Relaxed point defects in CuHg2BSe4 (I-4)

Each is one defect in a periodic cell, named by the atoms that it adds and removes. Nearby atoms may have rearranged, and its site needn't be the most stable one. Unless it was free, the lattice is the bulk crystal's, which may come from another functional.

One Se vacancy (B6Cu6Hg12Se23), relaxed in r2SCAN:
47
Lattice="-8.6629 2.8876 -5.3832 -2.8876 8.6629 5.3832 2.8876 8.6629 -5.3832" pbc="T T T"
Se -4.15 10.449 -9.31
Hg -5.915 8.706 -8.131
Se -3.909 12.878 -6.908
Se -7.615 10.277 -6.781
Se -1.786 10.302 -6.813
Se -7.628 16.031 -6.825
Hg -5.575 11.402 -5.498
Hg -5.716 5.747 -5.385
Cu -2.84 8.755 -5.307
Hg -0.08 11.656 -5.201
Se -4.398 3.934 -3.956
Se -1.207 7.507 -4.049
Se -6.984 7.625 -3.963
Se 1.322 9.706 -3.974
Se -7.013 13.356 -3.997
Se -4.5 15.547 -3.982
Se -1.412 13.348 -3.772
Se -4.352 9.855 -3.747
B -6.103 14.842 -3.073
Hg -8.688 5.831 -2.755
Hg -8.784 11.614 -2.757
B -5.729 2.883 -2.723
Hg -2.837 5.847 -2.662
B -5.714 8.693 -2.706
B 0.046 8.653 -2.716
B -0.056 14.45 -2.71
Hg -2.871 17.311 -2.516
Hg -4.006 12.06 -1.866
Se -1.102 10.018 -1.715
Se -6.818 10.036 -1.524
Se -6.81 15.765 -1.477
Se -1.087 4.14 -1.427
Se -4.695 7.401 -1.417
Se -10.492 13.145 -1.365
Se -1.133 15.63 -1.37
Hg -2.683 8.699 -0.165
Hg -8.669 8.753 -0.159
Hg -3.171 14.069 -0.205
Cu -0.065 11.418 -0.08
Cu -5.708 5.73 0
Cu -0.015 5.717 0.013
Cu -0.008 17.238 -0.008
Cu -5.748 11.244 0.19
Se -1.612 6.825 1.441
Se -4.053 10.344 1.514
Se -1.57 12.55 1.456
B -2.861 11.533 2.733

Na in place of one Hg atom (B6Cu6Hg11NaSe24, charge -1), loosely relaxed in r2SCAN:
48
Lattice="2.8876 -8.6629 -5.3832 2.8876 8.6629 -5.3832 8.6629 -2.8876 5.3832" pbc="T T T"
Cu 5.779 -0.003 -10.725
Se 7.41 -1.081 -9.324
Hg 5.783 -2.876 -8.097
B 8.702 -0.027 -8.042
Se 7.654 1.264 -6.875
Se 3.887 4.502 -6.857
Se 3.916 -1.316 -6.833
Se 9.765 -1.328 -6.828
Hg 5.797 0.03 -5.507
Cu 8.655 -2.91 -5.382
Hg 5.731 -5.725 -5.312
Cu 2.884 -2.905 -5.345
Hg 11.586 -0.058 -5.297
Se 7.071 -7.627 -3.953
Se 7.099 -1.765 -3.955
Se 4.495 1.816 -3.967
Se 10.267 1.871 -3.958
Se 7.052 3.949 -3.978
Se 10.203 -4.009 -3.908
Se 4.512 -3.885 -3.899
Se 12.826 -1.888 -3.889
Hg 8.699 0.028 -2.766
Na 2.891 -5.768 -2.691
Hg 8.616 -5.814 -2.709
B 11.525 -2.92 -2.705
B 5.815 -2.829 -2.717
Hg 2.901 0.019 -2.709
B 5.781 2.898 -2.71
B 11.529 2.921 -2.651
Hg 8.648 5.771 -2.679
Se 6.837 -4.143 -1.458
Se 4.731 -1.573 -1.459
Se 10.48 -1.61 -1.466
Se 6.844 1.603 -1.48
Se 4.703 4.155 -1.461
Se 10.455 4.221 -1.451
Se 10.476 -7.389 -1.42
Se 1.068 1.597 -1.429
Hg 2.847 -2.92 -0.1
Cu 5.765 -5.78 -0.036
Hg 8.669 -2.883 -0.012
Cu 5.803 0.003 -0.003
Cu 11.552 -0.007 -0.013
Hg 8.66 2.874 0.003
Se 9.948 -4.696 1.468
Se 7.386 -1.051 1.454
Se 9.959 1.047 1.46
B 8.665 0.007 2.726

Na in place of one Hg atom (B6Cu6Hg11NaSe24, charge +1), loosely relaxed in r2SCAN:
48
Lattice="2.8876 -8.6629 -5.3832 2.8876 8.6629 -5.3832 8.6629 -2.8876 5.3832" pbc="T T T"
Hg 5.772 -2.952 -7.985
Se 4.03 -1.238 -6.863
Se 9.503 -1.132 -6.751
Se 6.716 2.075 -6.827
Se 4.762 3.632 -6.82
Se 7.624 -4.456 -6.672
Cu 2.976 -2.833 -5.454
Cu 8.315 3.013 -5.377
Hg 5.904 5.507 -5.447
Hg 5.689 -5.542 -5.322
Cu 8.652 -2.856 -5.264
Hg 5.754 0.187 -5.263
Cu 3.211 2.78 -5.268
Se 12.647 -2.086 -4.21
Se 10.161 1.867 -4.181
Se 4.509 7.449 -4.056
Se 6.972 -7.592 -3.958
Na 2.837 -5.818 -4.013
Se 4.521 -3.726 -3.863
Se 7.11 -1.663 -3.886
Se 10.138 -4.038 -3.835
Se 7.137 4.015 -3.57
Se 4.446 1.746 -3.536
B 5.986 -9.029 -3.042
B 11.531 -2.943 -2.728
B 5.832 -2.746 -2.653
Hg 8.746 0.072 -2.671
Hg 8.534 -5.783 -2.647
B 5.797 2.876 -2.454
Hg 8.746 5.844 -2.46
Hg 2.77 -0.183 -2.43
Se 10.571 -7.341 -1.486
Se 10.604 -1.544 -1.467
Se 6.775 -4.123 -1.4
Se 1.083 1.629 -1.366
Se 10.617 3.896 -1.436
Se 4.752 -1.558 -1.324
Se 6.895 1.565 -1.293
Hg 8.69 -2.769 -0.205
Hg 8.724 -8.675 -0.136
Cu 5.831 0.01 0.142
Hg 8.632 2.841 0.189
Se 9.937 -4.723 1.375
Se 10.058 0.971 1.404
Se 7.399 -1.122 1.541
B 8.342 -5.481 2.242
B 8.736 -0.01 2.706
Cu 8.712 -2.996 5.264

One Se vacancy (B6Cu6Hg12Se23, charge +2), relaxed in HSE06:
47
Lattice="2.8876 -8.6629 -5.3832 2.8876 8.6629 -5.3832 8.6629 -2.8876 5.3832" pbc="T T T"
Se 7.383 -1.09 -9.292
Hg 5.816 -2.816 -7.933
Se 7.571 1.34 -6.903
Se 3.96 -1.291 -6.778
Se 9.714 -1.216 -6.821
Se 3.918 4.51 -6.778
Hg 5.804 0.081 -5.485
Hg 5.723 -5.805 -5.392
Cu 2.891 -2.958 -5.352
Cu 8.719 -2.861 -5.381
Cu 2.902 2.814 -5.366
Se 7.036 -1.789 -3.98
Se 7.032 4.012 -3.965
Se 7.044 -7.577 -3.928
Se 4.538 -3.958 -3.924
Se 10.3 -3.991 -3.923
Se 12.847 -1.827 -3.901
Se 4.516 1.781 -3.864
Se 10.226 1.794 -3.927
Hg 8.954 -0.307 -3.023
B 5.455 3.292 -3.049
B 5.757 -8.629 -2.687
Hg 8.64 -5.764 -2.737
Hg 2.816 -5.69 -2.706
B 5.804 -2.866 -2.689
B 11.591 -2.913 -2.667
B 11.507 2.858 -2.651
Hg 2.696 0.002 -2.625
Se 4.716 -1.512 -1.556
Se 10.386 4.198 -1.564
Se 10.454 -7.371 -1.481
Se 6.841 -4.15 -1.465
Se 10.526 -1.689 -1.415
Se 1.003 1.606 -1.389
Se 4.738 4.139 -1.427
Hg 2.891 -2.748 -0.125
Hg 8.715 -8.672 -0.001
Cu 5.761 -5.779 -0.034
Hg 8.715 -3.024 -0.036
Cu 11.487 5.674 0.015
Cu 5.58 -0.411 0.333
Hg 9.092 3.035 0.324
Se 7.514 -1.113 1.409
Se 9.926 -4.786 1.486
Se 10.046 1.012 1.566
Hg 5.688 -2.702 2.586
B 8.654 0.013 2.733

One Se vacancy (B6Cu6Hg12Se23), relaxed in HSE06:
47
Lattice="2.8876 -8.6629 -5.3832 2.8876 8.6629 -5.3832 8.6629 -2.8876 5.3832" pbc="T T T"
Se 7.433 -1.133 -9.288
Hg 5.706 -2.862 -8.022
Se 7.623 1.299 -6.929
Se 3.938 4.509 -6.852
Se 3.985 -1.253 -6.793
Se 9.775 -1.257 -6.825
Hg 6.016 -0.15 -5.453
Hg 5.808 -5.862 -5.381
Cu 2.902 -2.953 -5.373
Cu 2.909 8.557 -5.366
Cu 8.706 -2.812 -5.285
Hg 11.453 0.087 -5.23
Se 10.387 -4.067 -4.035
Se 4.584 -3.972 -3.958
Se 12.873 -1.831 -3.98
Se 4.562 1.806 -4.009
Se 7.054 3.986 -3.968
Se 7.146 -7.608 -3.922
Se 10.207 1.81 -3.791
Se 7.19 -1.699 -3.709
B 5.463 3.273 -3.059
Hg 2.846 -5.715 -2.787
Hg 2.821 0.068 -2.795
B 5.832 -8.671 -2.705
Hg 8.746 -5.722 -2.678
B 5.841 -2.877 -2.706
B 11.621 -2.909 -2.727
Hg 8.676 5.801 -2.609
Se 10.445 -1.562 -1.752
Hg 7.592 0.611 -1.825
Se 4.721 -1.565 -1.537
Se 10.434 4.118 -1.451
Se 4.75 4.155 -1.45
Se 10.469 -7.437 -1.441
Se 6.88 -4.158 -1.447
Se 1.08 1.576 -1.412
Hg 8.86 -2.868 -0.192
Hg 2.881 -2.815 -0.145
Cu 11.467 -0.146 -0.106
Hg 8.613 2.589 -0.139
Cu 5.865 -5.843 -0.02
Cu 5.759 -0.339 0.207
Se 9.97 -4.688 1.432
Se 7.53 -1.202 1.481
Se 10.019 1.003 1.504
B 8.653 -5.74 2.651
B 8.698 -0.015 2.728

One interstitial Cu atom (B6Cu7Hg12Se24, charge -1), loosely relaxed in r2SCAN:
49
Lattice="2.8876 -8.6629 -5.3832 2.8876 8.6629 -5.3832 8.6629 -2.8876 5.3832" pbc="T T T"
Cu 5.786 -0.025 -10.669
Se 7.401 -1.074 -9.282
Hg 5.692 -2.816 -8.068
B 8.642 0.002 -8.019
Se 3.894 -1.246 -6.772
Se 7.587 1.29 -6.826
Se 3.886 4.5 -6.826
Se 9.656 -1.229 -6.735
Cu 2.943 -2.952 -5.361
Cu 8.637 -2.918 -5.361
Hg 5.783 0.006 -5.359
Hg 5.854 -5.786 -5.34
Hg 11.557 0.001 -5.338
Se 4.457 1.866 -3.962
Se 10.277 1.873 -3.952
Se 6.998 3.909 -3.99
Se 7.055 -7.672 -3.906
Se 4.535 -3.972 -3.932
Se 10.251 -3.918 -3.898
Se 7.035 -1.858 -3.939
Se 12.815 -1.848 -3.906
Hg 8.75 -5.884 -2.768
Hg 8.748 -0.061 -2.764
Hg 8.446 5.861 -2.789
Hg 2.869 -5.756 -2.699
B 5.798 -2.914 -2.669
Hg 2.895 0.004 -2.744
B 5.701 2.952 -2.71
B 11.553 -2.861 -2.642
Se 6.732 1.512 -1.605
Se 10.616 4.343 -1.62
Se 6.851 -4.224 -1.489
Se 4.719 -1.652 -1.459
Se 4.698 4.197 -1.468
Se 10.558 -7.459 -1.37
Se 10.5 -1.615 -1.403
Se 1.121 1.555 -1.336
Hg 8.693 3.343 -0.322
Cu 5.776 -5.789 -0.015
Hg 8.648 -3.001 -0.038
Hg 2.84 -2.883 -0.041
Cu 5.731 -0.103 0.019
Cu 11.492 0.027 0.026
Cu 7.873 1.045 0.374
Se 10 -4.764 1.426
Se 7.458 -1.114 1.502
Se 9.909 1.027 1.514
B 8.7 -5.767 2.671
B 8.755 -0.076 2.836

One interstitial Cu atom (B6Cu7Hg12Se24, atomic moments summing to 0.6 μB), loosely relaxed in r2SCAN:
49
Lattice="2.8876 -8.6629 -5.3832 2.8876 8.6629 -5.3832 8.6629 -2.8876 5.3832" pbc="T T T"
Cu 5.784 -0.026 -10.678
Se 7.397 -1.081 -9.293
Hg 5.713 -2.807 -8.054
B 8.642 0.003 -8.026
Se 3.906 -1.267 -6.781
Se 7.576 1.292 -6.833
Se 3.887 4.497 -6.823
Se 9.666 -1.248 -6.75
Cu 2.944 -2.953 -5.355
Cu 8.628 -2.912 -5.357
Hg 5.772 0.007 -5.36
Cu 8.657 2.867 -5.403
Hg 5.844 -5.786 -5.344
Hg 11.561 -0.012 -5.337
Se 4.453 1.859 -3.963
Se 10.269 1.862 -3.956
Se 7.017 3.92 -3.983
Se 7.068 -7.661 -3.903
Se 4.529 -3.982 -3.926
Se 10.238 -3.925 -3.901
Se 7.04 -1.838 -3.933
Se 12.829 -1.85 -3.9
Hg 8.75 -0.054 -2.78
Hg 8.438 5.868 -2.802
Hg 8.737 -5.875 -2.745
Hg 2.863 -5.745 -2.689
B 5.799 -2.91 -2.669
Hg 2.9 0.007 -2.723
B 5.707 2.951 -2.71
B 11.551 -2.868 -2.645
Se 6.731 1.5 -1.6
Se 10.596 4.353 -1.631
Se 6.849 -4.227 -1.482
Se 4.712 -1.646 -1.459
Se 4.692 4.204 -1.469
Se 10.548 -7.443 -1.378
Se 10.495 -1.607 -1.409
Se 1.121 1.552 -1.344
Hg 8.704 3.344 -0.314
Hg 8.665 -3.011 -0.041
Hg 2.841 -2.889 -0.045
Cu 5.735 -0.117 0.032
Cu 11.492 0.024 0.028
Cu 7.876 1.05 0.379
Se 10.011 -4.759 1.436
Se 7.459 -1.125 1.496
Se 9.921 1.037 1.518
B 8.694 -5.766 2.671
B 8.75 -0.069 2.828

One interstitial Cu atom (B6Cu7Hg12Se24, charge +1), relaxed in HSE06:
49
Lattice="2.8876 -8.6629 -5.3832 2.8876 8.6629 -5.3832 8.6629 -2.8876 5.3832" pbc="T T T"
Se 7.465 -0.929 -9.403
Hg 6.541 -2.79 -7.96
Se 9.72 -1.228 -6.86
Se 7.587 1.366 -6.892
Se 3.91 4.533 -6.821
Se 3.87 -1.069 -6.697
Cu 8.661 -2.862 -5.429
Hg 5.926 0.067 -5.356
Cu 2.921 2.89 -5.351
Cu 8.615 2.943 -5.361
Hg 5.522 -5.839 -5.342
Cu 14.309 -2.884 -5.346
Hg 11.483 0.025 -5.335
Se 7.059 -7.515 -3.952
Se 4.44 -3.906 -3.944
Se 10.277 -3.909 -3.922
Se 7.06 -1.816 -3.938
Se 12.782 -1.757 -3.883
Se 4.504 1.79 -3.919
Se 10.231 1.863 -3.928
Se 6.988 3.977 -3.904
Hg 8.602 -5.666 -2.775
Hg 2.849 -0.005 -2.776
B 5.816 -8.571 -2.693
Hg 2.823 -5.696 -2.711
B 5.751 -2.852 -2.705
Hg 8.647 0.038 -2.74
B 5.782 2.847 -2.664
B 11.498 2.921 -2.664
Hg 8.611 5.735 -2.699
B 11.479 -2.784 -2.641
Cu 12.569 -5.963 -2.401
Se 10.39 -7.408 -1.52
Se 6.791 -4.137 -1.478
Se 4.679 -1.568 -1.502
Se 0.973 1.53 -1.493
Se 6.862 1.573 -1.462
Se 10.389 -1.516 -1.449
Se 10.411 4.156 -1.426
Se 4.739 3.973 -1.287
Hg 2.909 -2.893 -0.089
Cu 11.448 -5.782 -0.03
Hg 8.624 -2.893 -0.042
Cu 5.747 0.003 0.002
Hg 8.634 2.858 0.026
Se 7.277 -1.156 1.445
Se 9.877 -4.69 1.456
Se 9.856 0.965 1.488
B 8.545 -0.098 2.674

One interstitial Cu atom (B6Cu7Hg12Se24, atomic moments summing to 0.7 μB), relaxed in HSE06:
49
Lattice="2.8876 -8.6629 -5.3832 2.8876 8.6629 -5.3832 8.6629 -2.8876 5.3832" pbc="T T T"
Se 7.521 -0.904 -9.429
Hg 6.431 -2.711 -7.863
Se 9.72 -1.217 -6.867
Se 7.591 1.358 -6.905
Se 3.912 4.543 -6.82
Se 3.795 -1.055 -6.671
Hg 5.578 -5.809 -5.418
Cu 8.658 -2.852 -5.436
Hg 5.907 0.042 -5.396
Cu 14.335 -2.893 -5.33
Hg 11.484 0.024 -5.335
Cu 2.919 2.901 -5.343
Se 7.073 -7.492 -3.965
Se 4.45 -3.93 -3.95
Se 7.041 -1.83 -3.959
Se 10.275 -3.888 -3.926
Se 12.783 -1.77 -3.878
Se 4.513 1.794 -3.916
Se 10.248 1.88 -3.932
Se 7.001 3.96 -3.912
Hg 8.609 -5.666 -2.815
Hg 2.856 -0.003 -2.767
B 5.836 -8.557 -2.716
Hg 2.823 -5.7 -2.731
B 5.749 -2.857 -2.714
Hg 8.642 0.035 -2.704
B 5.798 2.835 -2.659
B 11.502 2.928 -2.662
Hg 8.593 5.725 -2.697
B 11.464 -2.777 -2.635
Cu 12.552 -5.979 -2.366
Se 10.396 -7.421 -1.521
Se 6.794 -4.131 -1.486
Se 4.673 -1.591 -1.503
Se 0.974 1.535 -1.49
Se 6.873 1.565 -1.461
Se 10.389 -1.51 -1.442
Se 10.415 4.157 -1.417
Se 4.804 3.949 -1.277
Hg 2.899 -2.889 -0.052
Cu 11.44 -5.805 -0.002
Cu 5.737 -5.729 0.004
Hg 8.621 -2.895 -0.045
Cu 5.743 -0.004 -0.007
Hg 8.64 2.863 0.039
Se 9.876 -4.685 1.46
Se 7.262 -1.17 1.453
Se 9.826 0.951 1.479
B 8.538 -0.112 2.67

One interstitial Cu atom (B6Cu7Hg12Se24, charge -1), relaxed in HSE06:
49
Lattice="2.8876 -8.6629 -5.3832 2.8876 8.6629 -5.3832 8.6629 -2.8876 5.3832" pbc="T T T"
Cu 5.786 -0.02 -10.666
Se 7.424 -1.078 -9.273
Hg 5.714 -2.803 -8.066
B 8.644 0.006 -8.019
Se 3.921 -1.23 -6.788
Se 9.678 -1.223 -6.759
Se 7.577 1.277 -6.826
Se 3.917 4.505 -6.847
Cu 2.935 -2.94 -5.366
Cu 8.639 -2.914 -5.352
Hg 5.78 0.008 -5.362
Hg 5.721 5.782 -5.423
Hg 5.842 -5.78 -5.348
Hg 11.549 0.002 -5.348
Se 6.97 3.931 -3.975
Se 7.038 -7.643 -3.895
Se 4.542 -3.991 -3.919
Se 10.264 -3.943 -3.875
Se 7.014 -1.839 -3.928
Se 12.8 -1.825 -3.9
Se 4.477 1.839 -3.942
Se 10.295 1.849 -3.939
Hg 8.743 -0.065 -2.77
Hg 8.456 5.855 -2.798
Hg 8.735 -5.89 -2.741
Hg 2.877 -5.765 -2.697
B 5.791 -2.918 -2.676
B 11.56 -2.866 -2.651
Hg 2.896 0.001 -2.737
B 5.697 2.945 -2.705
Se 6.78 1.548 -1.608
Se 10.591 4.315 -1.633
Se 6.862 -4.202 -1.493
Se 4.694 -1.67 -1.476
Se 4.676 4.179 -1.472
Se 10.544 -7.48 -1.389
Se 10.479 -1.643 -1.426
Se 1.135 1.559 -1.352
Hg 8.677 3.362 -0.31
Cu 5.775 -5.768 0.003
Hg 8.653 -2.987 -0.036
Cu 5.703 -0.104 0.007
Cu 11.501 0.02 0.017
Cu 7.88 1.032 0.384
Se 9.977 -4.741 1.434
Se 7.472 -1.127 1.51
Se 9.919 1.036 1.534
B 8.7 -5.775 2.668
B 8.756 -0.084 2.824

Cu in place of one Hg atom (B6Cu7Hg11Se24, charge +1), loosely relaxed in r2SCAN:
48
Lattice="2.8876 -8.6629 -5.3832 2.8876 8.6629 -5.3832 8.6629 -2.8876 5.3832" pbc="T T T"
Cu 5.792 -0.021 -10.711
Se 7.379 -1.109 -9.315
B 8.619 0.003 -8.053
Hg 5.702 -2.795 -7.955
Hg 5.829 2.843 -7.974
Se 9.704 -1.301 -6.808
Se 3.929 4.452 -6.829
Se 4.033 -1.129 -6.682
Se 7.514 1.163 -6.706
Hg 5.78 -5.766 -5.427
Cu 2.942 -2.848 -5.407
Cu 5.825 -0.016 -5.408
Cu 8.641 2.845 -5.406
Cu 8.635 -2.884 -5.313
Cu 2.914 2.786 -5.332
Se 6.925 -1.74 -4.053
Se 4.649 1.692 -4.083
Se 10.261 1.821 -3.951
Se 7.023 -7.583 -3.886
Se 4.453 -3.973 -3.936
Se 10.287 -3.967 -3.927
Se 12.857 -1.815 -3.922
Se 7.086 3.947 -3.924
Hg 8.579 -0.017 -2.782
Hg 2.924 0.094 -2.759
Hg 8.653 -5.753 -2.703
B 11.58 -2.866 -2.678
B 5.739 -2.835 -2.739
B 5.782 2.859 -2.729
Se 10.518 -7.349 -1.463
Se 6.801 -4.16 -1.484
Se 4.688 -1.575 -1.457
Se 10.462 -1.574 -1.479
Se 1.048 1.577 -1.455
Se 4.715 4.177 -1.487
Se 6.814 1.583 -1.433
Se 10.505 4.189 -1.449
Hg 8.686 -8.654 -0.04
Hg 2.888 -2.923 -0.049
Hg 8.662 -2.926 -0.039
Hg 8.694 2.838 -0.032
Cu 5.722 -0.007 0.053
Se 7.378 -1.061 1.422
Se 9.977 -4.717 1.457
Se 10.01 1.053 1.486
B 8.668 -5.762 2.683
Hg 5.774 -2.863 2.687
B 8.678 0.01 2.68

Cu in place of one Hg atom (B6Cu7Hg11Se24, charge -3), loosely relaxed in r2SCAN:
48
Lattice="2.8876 -8.6629 -5.3832 2.8876 8.6629 -5.3832 8.6629 -2.8876 5.3832" pbc="T T T"
Se 7.372 -1.053 -9.3
Hg 5.671 -2.79 -7.975
B 8.61 0.008 -8
Hg 5.845 2.821 -7.982
Se 9.681 -1.276 -6.792
Se 3.919 4.499 -6.846
Se 4.023 -1.084 -6.682
Se 7.532 1.144 -6.677
Hg 5.766 -5.76 -5.407
Cu 2.945 -2.838 -5.428
Cu 5.806 -0.011 -5.385
Cu 8.602 -2.914 -5.33
Cu 2.927 2.828 -5.345
Se 6.877 -1.774 -4.092
Se 4.666 1.743 -4.105
Se 10.266 1.864 -3.956
Se 7.044 3.936 -3.964
Se 6.99 -7.596 -3.886
Se 4.464 -3.936 -3.936
Se 10.31 -3.921 -3.927
Se 12.84 -1.837 -3.942
Hg 8.568 -0.054 -2.882
Hg 2.941 0.089 -2.862
Hg 8.651 -5.744 -2.723
B 5.75 -2.833 -2.722
B 5.767 2.861 -2.732
B 11.587 -2.855 -2.642
Se 10.532 -7.358 -1.455
Se 6.792 -4.118 -1.479
Se 4.701 -1.575 -1.464
Se 10.476 -1.556 -1.489
Se 1.05 1.605 -1.476
Se 6.809 1.607 -1.468
Se 4.71 4.152 -1.502
Se 10.502 4.167 -1.463
Hg 8.674 -8.648 -0.001
Cu 5.751 -5.782 -0.049
Hg 2.864 -2.874 -0.024
Hg 8.649 -2.867 -0.027
Cu 0.012 -0.022 -0.01
Cu 5.717 0.033 0.024
Hg 8.644 2.86 -0.021
Se 9.936 -4.718 1.418
Se 7.387 -1.003 1.428
Se 9.98 1.058 1.458
B 8.671 -5.757 2.692
Hg 5.744 -2.863 2.672
B 8.681 0.025 2.693

Cu in place of one Hg atom (B6Cu7Hg11Se24, charge -2, atomic moments summing to 0.6 μB), loosely relaxed in r2SCAN:
48
Lattice="2.8876 -8.6629 -5.3832 2.8876 8.6629 -5.3832 8.6629 -2.8876 5.3832" pbc="T T T"
Se 7.38 -1.078 -9.299
Hg 5.686 -2.8 -7.961
B 8.62 -0.004 -8.002
Hg 5.854 2.825 -7.975
Se 9.701 -1.3 -6.795
Se 3.931 4.478 -6.843
Se 4.039 -1.11 -6.676
Se 7.526 1.144 -6.685
Hg 5.774 -5.778 -5.403
Cu 2.953 -2.852 -5.419
Cu 5.815 -0.022 -5.384
Cu 8.645 2.854 -5.425
Cu 2.902 8.629 -5.376
Cu 8.618 -2.915 -5.312
Cu 2.93 2.813 -5.338
Se 6.904 -1.768 -4.075
Se 4.665 1.719 -4.096
Se 10.27 1.837 -3.952
Se 7.061 3.933 -3.954
Se 7.013 -7.602 -3.878
Se 4.47 -3.958 -3.93
Se 10.313 -3.946 -3.914
Se 12.861 -1.835 -3.919
Hg 8.572 -0.05 -2.862
Hg 2.944 0.086 -2.846
Hg 8.655 -5.753 -2.714
B 5.761 -2.845 -2.717
B 5.77 2.856 -2.722
B 11.595 -2.868 -2.633
Se 6.803 -4.14 -1.473
Se 4.7 -1.578 -1.468
Se 10.479 -1.563 -1.482
Se 1.055 1.587 -1.467
Se 6.817 1.593 -1.459
Se 4.718 4.161 -1.491
Se 10.499 4.169 -1.46
Se 10.525 -7.361 -1.448
Hg 8.683 -8.675 0.008
Hg 2.873 -2.892 -0.027
Hg 8.666 -2.892 -0.022
Cu 5.721 0.013 0.021
Hg 8.663 2.847 -0.011
Se 9.958 -4.724 1.434
Se 7.387 -1.026 1.426
Se 9.991 1.051 1.47
B 8.675 -5.768 2.697
Hg 5.755 -2.87 2.662
B 8.681 0.015 2.702

Cu in place of one Hg atom (B6Cu7Hg11Se24, atomic moments summing to 0.9 μB), loosely relaxed in r2SCAN:
48
Lattice="2.8876 -8.6629 -5.3832 2.8876 8.6629 -5.3832 8.6629 -2.8876 5.3832" pbc="T T T"
Se 7.375 -1.096 -9.308
Hg 5.696 -2.796 -7.957
B 8.623 -0.003 -8.029
Hg 5.836 2.835 -7.978
Se 9.711 -1.307 -6.805
Se 3.933 4.462 -6.835
Se 4.036 -1.125 -6.683
Se 7.519 1.163 -6.701
Hg 5.772 -5.775 -5.41
Cu 2.948 -2.853 -5.413
Cu 5.821 -0.016 -5.399
Cu 8.648 2.857 -5.421
Cu 2.904 8.634 -5.355
Cu 8.631 -2.897 -5.312
Cu 2.916 2.796 -5.334
Se 6.922 -1.746 -4.058
Se 4.649 1.698 -4.082
Se 10.265 1.827 -3.956
Se 7.023 -7.587 -3.882
Se 4.456 -3.971 -3.931
Se 10.297 -3.966 -3.92
Se 12.861 -1.823 -3.924
Se 7.084 3.944 -3.937
Hg 8.583 -0.019 -2.829
Hg 2.927 0.082 -2.795
Hg 8.656 -5.762 -2.708
B 11.585 -2.864 -2.656
B 5.747 -2.842 -2.724
B 5.78 2.863 -2.723
Se 10.519 -7.354 -1.456
Se 6.813 -4.151 -1.485
Se 4.691 -1.569 -1.464
Se 10.46 -1.564 -1.486
Se 1.059 1.576 -1.462
Se 6.822 1.586 -1.452
Se 4.708 4.172 -1.489
Se 10.495 4.186 -1.457
Hg 8.688 -8.668 -0.016
Hg 2.88 -2.904 -0.035
Hg 8.664 -2.908 -0.025
Cu 5.722 0.009 0.032
Hg 8.682 2.844 -0.028
Se 9.97 -4.718 1.443
Se 7.375 -1.047 1.423
Se 10.003 1.058 1.48
B 8.671 -5.763 2.692
Hg 5.769 -2.868 2.664
B 8.681 0.008 2.693

Cu in place of one Hg atom (B6Cu7Hg11Se24, atomic moments summing to 0.8 μB), relaxed in HSE06:
48
Lattice="2.8876 -8.6629 -5.3832 2.8876 8.6629 -5.3832 8.6629 -2.8876 5.3832" pbc="T T T"
Se 7.416 -1.076 -9.347
Hg 5.783 -2.857 -8.114
Se 7.493 1.38 -6.999
Se 4.05 4.4 -7.002
Se 3.978 -1.275 -6.825
Se 9.71 -1.208 -6.818
Hg 5.718 -5.715 -5.363
Cu 2.933 -2.935 -5.36
Cu 8.667 -2.88 -5.375
Hg 5.822 0.054 -5.431
Cu 2.942 2.904 -5.434
Cu 8.629 2.859 -5.423
Hg 5.723 5.707 -5.436
Cu 14.404 -2.856 -5.349
Se 10.339 -3.925 -3.959
Se 10.289 1.799 -3.968
Se 7.052 -7.559 -3.95
Se 7.005 -1.827 -3.945
Se 4.512 1.816 -3.927
Se 7.052 3.969 -3.908
Se 4.406 -4.048 -3.793
Se 12.936 -1.717 -3.783
Hg 8.686 -5.74 -2.759
B 5.767 -8.612 -2.709
Cu 2.902 -5.766 -2.704
B 5.738 -2.893 -2.674
B 11.589 -2.857 -2.672
Hg 2.892 0.001 -2.7
Hg 8.658 -0.01 -2.746
B 5.773 2.897 -2.67
Se 10.49 -7.374 -1.498
Se 6.851 -4.166 -1.475
Se 10.472 -1.607 -1.467
Se 1.081 1.618 -1.468
Se 6.853 1.606 -1.465
Se 10.518 4.149 -1.474
Se 4.691 4.171 -1.45
Se 4.685 -1.619 -1.44
Hg 8.744 -8.703 0.012
Hg 8.658 -2.905 -0.009
Cu 5.781 -0.01 0.013
Hg 8.684 2.88 -0.04
Se 9.955 -4.705 1.434
Se 9.966 1.074 1.43
Se 7.4 -1.083 1.457
B 8.694 -5.797 2.667
Hg 5.751 -2.857 2.678
B 8.689 0.009 2.684

Cu in place of one Hg atom (B6Cu7Hg11Se24, charge -1), relaxed in HSE06:
48
Lattice="2.8876 -8.6629 -5.3832 2.8876 8.6629 -5.3832 8.6629 -2.8876 5.3832" pbc="T T T"
Cu 5.75 0.031 -10.718
Se 7.425 -1.079 -9.331
Hg 5.779 -2.846 -8.098
Se 7.522 1.371 -6.971
Se 4.023 4.41 -6.961
Se 3.963 -1.271 -6.823
Se 9.734 -1.227 -6.812
Hg 5.838 0.063 -5.469
Cu 2.925 -2.934 -5.351
Cu 8.656 -2.892 -5.378
Cu 8.629 2.848 -5.395
Cu 2.931 2.909 -5.407
Hg 5.706 5.691 -5.433
Hg 5.69 -5.711 -5.336
Hg 11.639 -0.059 -5.325
Se 7.043 -7.57 -3.943
Se 10.314 -3.948 -3.945
Se 7.007 -1.816 -3.947
Se 4.507 1.794 -3.924
Se 10.286 1.8 -3.95
Se 7.045 3.963 -3.907
Se 4.406 -4.035 -3.805
Se 12.927 -1.738 -3.796
Hg 8.668 -5.753 -2.75
Hg 8.652 -0.018 -2.767
B 5.77 -8.62 -2.676
Cu 2.88 -5.759 -2.699
B 5.74 -2.898 -2.691
B 11.589 -2.862 -2.687
Hg 2.892 -0.024 -2.713
B 5.765 2.89 -2.676
B 11.568 2.861 -2.679
Hg 8.638 5.791 -2.655
Se 10.478 -7.382 -1.483
Se 6.838 -4.168 -1.468
Se 10.479 -1.606 -1.47
Se 1.083 1.606 -1.47
Se 6.842 1.603 -1.463
Se 10.501 4.163 -1.457
Se 4.682 -1.633 -1.442
Se 4.676 4.152 -1.449
Hg 8.658 -2.896 -0.026
Cu 5.77 -0.017 0.012
Hg 8.675 2.873 -0.026
Se 9.93 -4.71 1.444
Se 7.399 -1.086 1.455
Se 9.959 1.074 1.453
B 8.677 0.003 2.694
